Relaxed surfaces of HfTiN2 (Fd-3m)

Miller indices refer to the conventional cell with roughly a = 8.8 Å. A slab's termination, or an adsorbate's site, needn't be the most stable one. Unless it was free, the lattice is the bulk crystal's, which may come from another functional.

A (100) slab (12 Hf, 24 N and 12 Ti atoms), relaxed in r2SCAN:
48
Lattice="6.2134 0 0 0 6.2134 0 0 0 26.0349" pbc="T T F"
N 0.023 0 7.482
N 3.083 0 7.482
N 0.038 3.107 7.481
N 3.069 3.107 7.481
Hf 4.66 1.571 7.596
Hf 4.66 4.643 7.596
Ti 1.553 1.602 7.707
Ti 1.553 4.611 7.707
Hf 0.007 0 9.748
Hf 3.1 0 9.748
N 1.553 1.596 9.703
N 4.66 1.592 9.698
Ti 0.01 3.107 9.747
Ti 3.097 3.107 9.747
N 1.553 4.617 9.703
N 4.66 4.622 9.698
Hf 1.553 1.549 11.897
Ti 4.66 1.546 11.876
N 3.144 3.107 11.922
N 6.176 3.107 11.922
Hf 1.553 4.664 11.897
Ti 4.66 4.668 11.876
N 3.146 0 11.981
N 6.174 0 11.981
N 1.553 1.516 14.113
N 4.66 1.514 14.054
Hf 3.111 3.107 14.138
Hf 6.209 3.107 14.138
N 1.553 4.697 14.113
N 4.66 4.7 14.054
Ti 3.114 0 14.159
Ti 6.206 0 14.159
N 0.038 0 16.337
N 3.068 0 16.337
Ti 1.553 1.563 16.288
Hf 4.66 1.56 16.287
N 0.043 3.107 16.331
N 3.064 3.107 16.331
Ti 1.553 4.65 16.288
Hf 4.66 4.653 16.287
Ti 0.049 3.107 18.328
Ti 3.058 3.107 18.328
Hf 0.017 0 18.439
Hf 3.089 0 18.439
N 1.553 1.591 18.554
N 4.66 1.577 18.553
N 1.553 4.622 18.554
N 4.66 4.637 18.553
